Relaxed structures: amorphous Nb0.8Sc0.2O2.3 on GaN

The learned potential PET-MAD made the insulator by melting and quenching. DFT then relaxed each cell, the stacks only partly.

A periodic stack with two interfaces, and hydrogen caps where the channel is cut (Ga120H18N120Nb24O78Sc6), relaxed in r2SCAN:
366
Lattice="9.5674 5.5237 0 -9.5674 5.5237 0 0 0 49.8773" pbc="T T T"
Ga 1.567 2.76 0.019
Ga 1.582 8.274 0.013
Ga 3.18 5.5 0.089
Ga 6.412 5.518 0.079
Ga 4.78 2.768 0.321
N -4.837 4.54 0.544
N -3.179 1.848 0.616
N 3.174 1.851 0.643
N -1.608 4.607 0.634
N 1.566 4.602 0.632
N -3.177 7.36 0.607
N 3.185 7.351 0.624
N 1.581 10.131 0.585
N -0.023 1.843 0.665
N 4.805 4.609 0.724
N -0.002 7.352 0.673
N -1.576 10.109 0.659
Ga -4.798 4.588 2.525
Ga -0.012 1.84 2.594
Ga 3.17 1.83 2.615
Ga -3.188 1.855 2.575
Ga -7.975 4.606 2.555
Ga -1.593 4.601 2.574
Ga 1.582 4.604 2.59
Ga -3.166 7.353 2.603
Ga 0.002 7.361 2.596
Ga 3.193 7.375 2.581
Ga -1.585 10.123 2.595
Ga 4.788 4.617 2.662
N 0 0 3.237
N -4.784 2.762 3.237
N -1.595 2.762 3.237
N 1.595 2.762 3.237
N 4.784 2.762 3.237
N -6.378 5.524 3.237
N -3.189 5.524 3.237
N 0 5.524 3.237
N 3.189 5.524 3.237
N 6.378 5.524 3.237
N -1.595 8.286 3.237
N 1.595 8.286 3.237
Ga 0 0 5.194
Ga -4.784 2.762 5.194
Ga -1.595 2.762 5.194
Ga 1.595 2.762 5.194
Ga 4.784 2.762 5.194
Ga -6.378 5.524 5.194
Ga -3.189 5.524 5.194
Ga 0 5.524 5.194
Ga 3.189 5.524 5.194
Ga 6.378 5.524 5.194
Ga -1.595 8.286 5.194
Ga 1.595 8.286 5.194
N -3.189 1.841 5.835
N 0 1.841 5.835
N 3.189 1.841 5.835
N -7.973 4.603 5.835
N -4.784 4.603 5.835
N -1.595 4.603 5.835
N 1.595 4.603 5.835
N 4.784 4.603 5.835
N 7.973 4.603 5.835
N -3.189 7.365 5.835
N 0 7.365 5.835
N 3.189 7.365 5.835
Ga -3.189 1.841 7.792
Ga 0 1.841 7.792
Ga 3.189 1.841 7.792
Ga -7.973 4.603 7.792
Ga -4.784 4.603 7.792
Ga -1.595 4.603 7.792
Ga 1.595 4.603 7.792
Ga 4.784 4.603 7.792
Ga 7.973 4.603 7.792
Ga -3.189 7.365 7.792
Ga 0 7.365 7.792
Ga 3.189 7.365 7.792
N 0 0 8.432
N -4.784 2.762 8.432
N -1.595 2.762 8.432
N 1.595 2.762 8.432
N 4.784 2.762 8.432
N -6.378 5.524 8.432
N -3.189 5.524 8.432
N 0 5.524 8.432
N 3.189 5.524 8.432
N 6.378 5.524 8.432
N -1.595 8.286 8.432
N 1.595 8.286 8.432
Ga 0 0 10.389
Ga -4.784 2.762 10.389
Ga -1.595 2.762 10.389
Ga 1.595 2.762 10.389
Ga 4.784 2.762 10.389
Ga -6.378 5.524 10.389
Ga -3.189 5.524 10.389
Ga 0 5.524 10.389
Ga 3.189 5.524 10.389
Ga 6.378 5.524 10.389
Ga -1.595 8.286 10.389
Ga 1.595 8.286 10.389
N -3.189 1.841 11.029
N 0 1.841 11.029
N 3.189 1.841 11.029
N -7.973 4.603 11.029
N -4.784 4.603 11.029
N -1.595 4.603 11.029
N 1.595 4.603 11.029
N 4.784 4.603 11.029
N 7.973 4.603 11.029
N -3.189 7.365 11.029
N 0 7.365 11.029
N 3.189 7.365 11.029
H -3.189 1.841 12.049
H 0 1.841 12.049
H 3.189 1.841 12.049
H -7.973 4.603 12.049
H -1.595 4.603 12.049
H 4.784 4.603 12.049
H -3.189 7.365 12.049
H 0 7.365 12.049
H 3.189 7.365 12.049
H -3.189 1.841 16.009
H 0 1.841 16.009
H 3.189 1.841 16.009
H -7.973 4.603 16.009
H -1.595 4.603 16.009
H 4.784 4.603 16.009
H -3.189 7.365 16.009
H 0 7.365 16.009
H 3.189 7.365 16.009
N -3.189 1.841 17.029
N 0 1.841 17.029
N 3.189 1.841 17.029
N -7.973 4.603 17.029
N -4.784 4.603 17.029
N -1.595 4.603 17.029
N 1.595 4.603 17.029
N 4.784 4.603 17.029
N 7.973 4.603 17.029
N -3.189 7.365 17.029
N 0 7.365 17.029
N 3.189 7.365 17.029
Ga 0 0 17.669
Ga -4.784 2.762 17.669
Ga -1.595 2.762 17.669
Ga 1.595 2.762 17.669
Ga 4.784 2.762 17.669
Ga -6.378 5.524 17.669
Ga -3.189 5.524 17.669
Ga 0 5.524 17.669
Ga 3.189 5.524 17.669
Ga 6.378 5.524 17.669
Ga -1.595 8.286 17.669
Ga 1.595 8.286 17.669
N 0 0 19.626
N -4.784 2.762 19.626
N -1.595 2.762 19.626
N 1.595 2.762 19.626
N 4.784 2.762 19.626
N -6.378 5.524 19.626
N -3.189 5.524 19.626
N 0 5.524 19.626
N 3.189 5.524 19.626
N 6.378 5.524 19.626
N -1.595 8.286 19.626
N 1.595 8.286 19.626
Ga -3.189 1.841 20.266
Ga 0 1.841 20.266
Ga 3.189 1.841 20.266
Ga -7.973 4.603 20.266
Ga -4.784 4.603 20.266
Ga -1.595 4.603 20.266
Ga 1.595 4.603 20.266
Ga 4.784 4.603 20.266
Ga 7.973 4.603 20.266
Ga -3.189 7.365 20.266
Ga 0 7.365 20.266
Ga 3.189 7.365 20.266
N -3.189 1.841 22.223
N 0 1.841 22.223
N 3.189 1.841 22.223
N -7.973 4.603 22.223
N -4.784 4.603 22.223
N -1.595 4.603 22.223
N 1.595 4.603 22.223
N 4.784 4.603 22.223
N 7.973 4.603 22.223
N -3.189 7.365 22.223
N 0 7.365 22.223
N 3.189 7.365 22.223
Ga 0 0 22.863
Ga -4.784 2.762 22.863
Ga -1.595 2.762 22.863
Ga 1.595 2.762 22.863
Ga 4.784 2.762 22.863
Ga -6.378 5.524 22.863
Ga -3.189 5.524 22.863
Ga 0 5.524 22.863
Ga 3.189 5.524 22.863
Ga 6.378 5.524 22.863
Ga -1.595 8.286 22.863
Ga 1.595 8.286 22.863
N 0 0 24.82
N -4.784 2.762 24.82
N -1.595 2.762 24.82
N 1.595 2.762 24.82
N 4.784 2.762 24.82
N -6.378 5.524 24.82
N -3.189 5.524 24.82
N 0 5.524 24.82
N 3.189 5.524 24.82
N 6.378 5.524 24.82
N -1.595 8.286 24.82
N 1.595 8.286 24.82
Ga -0.002 7.366 25.443
Ga 0.001 1.845 25.49
Ga -7.97 4.613 25.482
Ga -4.782 4.613 25.47
Ga -1.604 4.602 25.484
Ga 1.596 4.598 25.457
Ga 4.79 4.601 25.465
Ga 7.973 4.604 25.494
Ga -6.366 7.368 25.468
Ga -3.19 7.363 25.483
Ga 3.189 7.372 25.469
Ga 6.375 7.364 25.462
N -7.954 4.635 27.439
N -4.776 4.636 27.403
N 1.605 4.598 27.41
N 4.796 4.621 27.408
N -6.323 7.394 27.403
N -3.174 7.364 27.434
N 0.004 7.355 27.366
N 3.183 7.388 27.438
N 6.359 7.371 27.394
N 0.012 1.867 27.451
N -1.606 4.601 27.458
N 7.974 4.605 27.467
Ga -4.783 2.801 28.032
Ga 0.009 5.511 27.99
Ga 3.19 5.535 28.001
Ga 1.574 8.312 28.022
Ga 0.011 0.017 28.131
Ga -1.613 2.748 28.072
Ga 1.639 2.757 28.055
Ga 4.831 2.795 28.084
Ga -3.195 5.531 28.126
Ga 6.38 5.549 28.075
Ga -6.357 5.566 28.071
Ga -1.571 8.271 28.056
O 2.043 2.651 29.847
O 1.209 8.226 29.826
O -0.01 0.061 29.914
O -1.953 2.582 29.867
O -4.772 3.104 29.857
O 3.294 5.445 29.855
O 0.097 5.549 29.866
O 6.15 5.703 29.928
O -6.154 5.765 29.908
O -1.502 7.916 29.888
O 5.099 3.007 29.958
O -3.351 5.605 29.983
Nb 0.12 7.097 30.807
Nb 4.574 4.864 30.995
Nb -4.774 4.605 31.093
Nb -3.034 1.878 31.206
Nb 3.079 1.878 31.177
Sc -3.075 7.421 31.151
Sc 0.025 0.35 31.733
O -4.782 6.427 31.934
O 3.646 3.547 32.02
O 4.985 6.325 32.046
O -3.553 3.552 32.084
O -6.415 4.021 32.055
O -1.726 1.202 32.249
O 1.776 1.23 32.249
O 1.601 7.015 32.157
O -1.238 7.071 32.307
O -2.853 8.992 32.613
O 0.186 9.542 32.635
Nb 1.87 8.61 33.053
Nb -1.446 8.541 33.728
O 0.356 7.753 34.436
O 2.775 8.615 34.684
O -1.152 10.158 35.001
O -2.218 8 35.385
Sc 1.523 7.883 35.97
Nb -1.442 9.341 36.64
O 0.279 9.019 37.067
O 2.189 6.672 37.45
O 7.671 5.375 37.765
O -1.978 7.749 38.168
O -0.139 5.412 38.828
O -1.563 3.043 39.047
O 0.548 1.686 39.14
Nb 1.799 6.243 39.155
Nb -1.178 0.793 39.276
O 2.074 4.369 39.366
Nb 0.314 3.554 39.542
Nb -1.449 6.791 39.599
O 0.454 7.47 39.992
O -0.445 10.366 40.106
O -2.469 5.273 40.241
O 3.129 6.951 40.256
O 7.19 6.85 40.581
O -4.479 3.208 40.718
Nb -2.64 3.37 40.772
O -1.7 8.05 41.02
O -0.103 3.791 41.25
Nb -0.067 8.988 41.51
O 1.934 9.2 41.456
Nb 3.45 8.211 41.75
O -2.23 3.28 42.584
O -0.515 10.338 42.767
O 2.996 6.854 42.981
O 0.079 7.81 43.014
O 0.204 2.012 43.2
O -5.227 3.592 43.213
O 4.019 4.298 43.385
O -1.307 5.566 43.407
Nb -0.536 3.752 43.601
O 1.235 4.587 43.67
O -2.963 8.135 43.914
Nb 0.266 0.384 44.154
Nb -1.33 7.278 44.193
O -7.716 5.136 44.362
Nb 2.658 5.542 44.373
Nb 4.947 3.389 44.693
Nb -4.842 3.171 45.02
O -5.337 7.365 45.299
O -0.646 3.42 45.432
O 4.462 6.806 45.353
O -3.238 3.832 45.478
O 8.538 5.999 45.588
O 1.5 6.553 45.6
O -0.504 8.627 45.584
O 1.258 1.61 45.698
O 3.511 4.549 45.788
O 6.017 4.452 45.91
O -1.354 6.34 45.855
O -5.984 4.066 46.032
Sc -6.614 5.993 46.097
Sc -1.663 9.994 46.841
Sc -1.992 4.668 46.877
Nb 0.24 7.272 46.909
Nb -0.06 1.929 46.988
Nb 4.766 5.794 47.087
O -0.328 0.263 48.024
O -1.548 2.901 47.96
O -3.261 5.439 48.039
O -0.183 5.707 48.005
O -6.638 5.941 48.005
O 4.814 7.463 47.983
O -1.272 8.385 48.027
O 1.159 2.703 48.104
O 6.378 5.282 48.129
O 1.456 8.047 48.062
O 3.475 5.114 48.2
Ga -6.398 5.528 49.716
Ga 4.779 8.197 49.73
Ga -1.596 2.781 49.839
Ga -3.23 5.49 49.811
Ga -1.554 8.28 49.842
Ga -0.014 0.018 49.862
Ga -0.028 5.534 49.855

A periodic stack with two interfaces, and hydrogen caps where the channel is cut (Ga120H18N120Nb24O78Sc6), relaxed in r2SCAN:
366
Lattice="9.5674 5.5237 0 -9.5674 5.5237 0 0 0 51.5613" pbc="T T T"
Ga -0.009 0.027 0.036
Ga -1.603 2.783 0.046
Ga 4.759 2.784 0.01
Ga -3.207 5.512 0.014
Ga 3.192 5.535 0.047
Ga -1.558 8.316 0.036
Ga 1.598 8.258 0.017
Ga 4.75 8.299 0.015
N 3.165 1.847 0.647
N -7.974 4.607 0.595
N 1.558 4.614 0.566
N -3.183 7.378 0.582
N 6.361 7.368 0.591
N -0.016 1.86 0.679
N -4.797 4.607 0.664
N -1.619 4.613 0.674
N 4.797 4.619 0.662
N 7.979 4.626 0.692
N -0.004 7.361 0.663
N 3.203 7.361 0.702
Ga 0 1.845 2.607
Ga 3.184 1.841 2.587
Ga -7.971 4.604 2.571
Ga -4.787 4.603 2.598
Ga -1.596 4.606 2.601
Ga 1.585 4.605 2.562
Ga 4.789 4.607 2.596
Ga 7.972 4.608 2.612
Ga -3.188 7.367 2.57
Ga 0.001 7.362 2.597
Ga 3.193 7.366 2.614
Ga 6.374 7.364 2.573
N 0 0 3.237
N -4.784 2.762 3.237
N -1.595 2.762 3.237
N 1.595 2.762 3.237
N 4.784 2.762 3.237
N -6.378 5.524 3.237
N -3.189 5.524 3.237
N 0 5.524 3.237
N 3.189 5.524 3.237
N 6.378 5.524 3.237
N -1.595 8.286 3.237
N 1.595 8.286 3.237
Ga 0 0 5.194
Ga -4.784 2.762 5.194
Ga -1.595 2.762 5.194
Ga 1.595 2.762 5.194
Ga 4.784 2.762 5.194
Ga -6.378 5.524 5.194
Ga -3.189 5.524 5.194
Ga 0 5.524 5.194
Ga 3.189 5.524 5.194
Ga 6.378 5.524 5.194
Ga -1.595 8.286 5.194
Ga 1.595 8.286 5.194
N -3.189 1.841 5.835
N 0 1.841 5.835
N 3.189 1.841 5.835
N -7.973 4.603 5.835
N -4.784 4.603 5.835
N -1.595 4.603 5.835
N 1.595 4.603 5.835
N 4.784 4.603 5.835
N 7.973 4.603 5.835
N -3.189 7.365 5.835
N 0 7.365 5.835
N 3.189 7.365 5.835
Ga -3.189 1.841 7.791
Ga 0 1.841 7.791
Ga 3.189 1.841 7.791
Ga -7.973 4.603 7.791
Ga -4.784 4.603 7.791
Ga -1.595 4.603 7.791
Ga 1.595 4.603 7.791
Ga 4.784 4.603 7.791
Ga 7.973 4.603 7.791
Ga -3.189 7.365 7.791
Ga 0 7.365 7.791
Ga 3.189 7.365 7.791
N 0 0 8.432
N -4.784 2.762 8.432
N -1.595 2.762 8.432
N 1.595 2.762 8.432
N 4.784 2.762 8.432
N -6.378 5.524 8.432
N -3.189 5.524 8.432
N 0 5.524 8.432
N 3.189 5.524 8.432
N 6.378 5.524 8.432
N -1.595 8.286 8.432
N 1.595 8.286 8.432
Ga 0 0 10.389
Ga -4.784 2.762 10.389
Ga -1.595 2.762 10.389
Ga 1.595 2.762 10.389
Ga 4.784 2.762 10.389
Ga -6.378 5.524 10.389
Ga -3.189 5.524 10.389
Ga 0 5.524 10.389
Ga 3.189 5.524 10.389
Ga 6.378 5.524 10.389
Ga -1.595 8.286 10.389
Ga 1.595 8.286 10.389
N -3.189 1.841 11.029
N 0 1.841 11.029
N 3.189 1.841 11.029
N -7.973 4.603 11.029
N -4.784 4.603 11.029
N -1.595 4.603 11.029
N 1.595 4.603 11.029
N 4.784 4.603 11.029
N 7.973 4.603 11.029
N -3.189 7.365 11.029
N 0 7.365 11.029
N 3.189 7.365 11.029
H -3.189 1.841 12.049
H 0 1.841 12.049
H 3.189 1.841 12.049
H -7.973 4.603 12.049
H -1.595 4.603 12.049
H 4.784 4.603 12.049
H -3.189 7.365 12.049
H 0 7.365 12.049
H 3.189 7.365 12.049
H -3.189 1.841 16.009
H 0 1.841 16.009
H 3.189 1.841 16.009
H -7.973 4.603 16.009
H -1.595 4.603 16.009
H 4.784 4.603 16.009
H -3.189 7.365 16.009
H 0 7.365 16.009
H 3.189 7.365 16.009
N -3.189 1.841 17.029
N 0 1.841 17.029
N 3.189 1.841 17.029
N -7.973 4.603 17.029
N -4.784 4.603 17.029
N -1.595 4.603 17.029
N 1.595 4.603 17.029
N 4.784 4.603 17.029
N 7.973 4.603 17.029
N -3.189 7.365 17.029
N 0 7.365 17.029
N 3.189 7.365 17.029
Ga 0 0 17.669
Ga -4.784 2.762 17.669
Ga -1.595 2.762 17.669
Ga 1.595 2.762 17.669
Ga 4.784 2.762 17.669
Ga -6.378 5.524 17.669
Ga -3.189 5.524 17.669
Ga 0 5.524 17.669
Ga 3.189 5.524 17.669
Ga 6.378 5.524 17.669
Ga -1.595 8.286 17.669
Ga 1.595 8.286 17.669
N 0 0 19.626
N -4.784 2.762 19.626
N -1.595 2.762 19.626
N 1.595 2.762 19.626
N 4.784 2.762 19.626
N -6.378 5.524 19.626
N -3.189 5.524 19.626
N 0 5.524 19.626
N 3.189 5.524 19.626
N 6.378 5.524 19.626
N -1.595 8.286 19.626
N 1.595 8.286 19.626
Ga -3.189 1.841 20.266
Ga 0 1.841 20.266
Ga 3.189 1.841 20.266
Ga -7.973 4.603 20.266
Ga -4.784 4.603 20.266
Ga -1.595 4.603 20.266
Ga 1.595 4.603 20.266
Ga 4.784 4.603 20.266
Ga 7.973 4.603 20.266
Ga -3.189 7.365 20.266
Ga 0 7.365 20.266
Ga 3.189 7.365 20.266
N -3.189 1.841 22.223
N 0 1.841 22.223
N 3.189 1.841 22.223
N -7.973 4.603 22.223
N -4.784 4.603 22.223
N -1.595 4.603 22.223
N 1.595 4.603 22.223
N 4.784 4.603 22.223
N 7.973 4.603 22.223
N -3.189 7.365 22.223
N 0 7.365 22.223
N 3.189 7.365 22.223
Ga 0 0 22.863
Ga -4.784 2.762 22.863
Ga -1.595 2.762 22.863
Ga 1.595 2.762 22.863
Ga 4.784 2.762 22.863
Ga -6.378 5.524 22.863
Ga -3.189 5.524 22.863
Ga 0 5.524 22.863
Ga 3.189 5.524 22.863
Ga 6.378 5.524 22.863
Ga -1.595 8.286 22.863
Ga 1.595 8.286 22.863
N 0 0 24.82
N -4.784 2.762 24.82
N -1.595 2.762 24.82
N 1.595 2.762 24.82
N 4.784 2.762 24.82
N -6.378 5.524 24.82
N -3.189 5.524 24.82
N 0 5.524 24.82
N 3.189 5.524 24.82
N 6.378 5.524 24.82
N -1.595 8.286 24.82
N 1.595 8.286 24.82
Ga 0 1.842 25.436
Ga -3.187 1.845 25.456
Ga -7.964 4.602 25.463
Ga -4.78 4.606 25.465
Ga -1.596 4.608 25.481
Ga 1.587 4.598 25.457
Ga 4.791 4.603 25.481
Ga 7.961 4.601 25.467
Ga -6.378 7.361 25.452
Ga -3.194 7.365 25.474
Ga 0.002 7.361 25.472
Ga 3.198 7.373 25.46
N 0.009 1.816 27.363
N -3.167 1.863 27.38
N -4.773 4.613 27.397
N -1.593 4.62 27.444
N 1.584 4.575 27.405
N 7.946 4.594 27.431
N -6.383 7.345 27.377
N -3.204 7.379 27.426
N 0.017 7.351 27.427
N 3.226 7.381 27.414
N 1.609 10.112 27.436
N 4.804 4.612 27.454
Ga -0.01 11.029 27.947
Ga 1.598 2.732 28.008
Ga -4.739 2.783 28.045
Ga -1.567 2.764 28.021
Ga 3.191 5.516 27.995
Ga -1.606 8.27 28.049
Ga 1.627 8.267 28.033
Ga 4.757 2.755 28.056
Ga -6.352 5.521 28.066
Ga -3.207 5.537 28.094
Ga 0.011 5.497 28.083
Ga 6.382 5.576 28.104
O 1.535 2.41 29.837
O -1.319 2.593 29.831
O 4.357 2.657 29.846
O 2.818 5.692 29.763
O -4.466 2.975 29.869
O -6.176 5.499 29.906
O -3.224 5.671 29.921
O 6.395 5.995 29.897
O -1.507 8.182 29.898
O 1.576 8.194 29.938
O -0.067 10.912 29.85
O 0.029 5.573 29.981
Nb 0.051 1.465 30.882
Nb 1.556 6.469 30.878
Sc -1.744 6.486 31.022
Sc -0.07 9.091 30.954
Nb -3.075 1.911 31.107
Nb -6.313 7.346 31.078
Nb -4.739 4.584 31.189
O -3.144 3.865 31.829
O 1.51 1.041 31.915
O 0.068 7.294 31.885
O -5.086 6.292 32.044
O -1.395 1.507 32.062
O 2.975 3.298 32.232
O -5.856 3.558 32.281
O 5.314 6.883 32.37
O 2.514 6.109 32.463
O -2.493 7.346 32.694
O -0.808 9.776 32.657
Nb 2.714 4.519 33.672
Nb -1.742 8.637 33.741
Nb 4.053 7.749 33.758
O 1.12 4.471 34.27
O 6.457 4.186 34.476
O 4.063 5.81 34.603
O 2.361 8.045 34.658
O -4.388 2.975 34.776
O 3.727 3.302 35.011
O -0.67 7.909 35.09
Nb 4.978 4.401 35.706
Nb 1.063 7.903 36.02
O 1.105 9.339 36.93
O 6.03 3.611 37.076
O 1.533 6.475 37.19
O 4.128 5.165 37.366
O 1.48 3.658 37.741
Nb 2.266 5.053 38.294
Nb 5.346 4.17 38.835
O 3.68 4.171 39.643
O -3.439 8.084 39.644
O 6.206 5.485 39.697
O 1.55 5.525 40.036
Nb -3.06 7.849 41.458
O 4.1 6.487 41.576
Nb 2.545 5.524 41.664
Sc 6.016 5.899 41.737
O 8.1 5.953 41.851
O -1.297 7.478 41.934
O 5.884 3.891 42.232
O 1.128 9.309 42.209
O -4.347 6.887 42.299
O 3.016 4.004 42.594
O 1.333 6.483 42.699
Nb 0.252 8.115 43.044
Sc 4.332 2.759 43.48
Nb 8.189 5.684 43.632
O 6.429 6.091 43.794
O -1.089 9.399 43.909
O -0.05 1.261 44.561
O 2.882 1.919 44.559
O 0.922 8.011 44.911
O -3.862 7.939 45.024
Nb 1.573 1.106 45.488
O -7.536 4.869 45.586
Nb 1.445 8.701 46.517
Nb -3.78 7.755 46.807
O 1.509 1.726 47.268
O 4.188 3.189 47.281
O 1.788 7.02 47.297
O -2.247 6.534 47.391
O -0.016 9.383 47.383
O -4.959 6.23 47.471
O 3.254 9.086 47.537
O -2.878 9.329 47.536
O -1.164 0.859 47.59
O -0.526 3.779 47.57
O -3.328 4.007 47.619
O 4.493 6.358 47.63
Nb -1.751 5.037 48.425
Nb -0.21 2.147 48.525
Nb -4.876 4.51 48.464
Sc 4.926 4.679 48.571
Nb 3.169 7.214 48.634
Sc 3.209 1.903 48.654
Nb -1.396 10.126 48.653
O 1.454 2.493 49.694
O -5.025 2.915 49.709
O -3.309 5.237 49.738
O 6.564 5.304 49.698
O -6.106 5.637 49.708
O -0.577 5.632 49.736
O -0.205 0.243 49.763
O -1.447 2.889 49.764
O 4.524 2.942 49.774
O 3.415 5.614 49.776
O 1.838 7.91 49.834
O -1.254 8.714 49.815
Ga 1.564 2.749 51.545
Ga -6.369 5.531 51.546
Ga -0.061 5.552 51.521
Ga 6.399 5.511 51.553
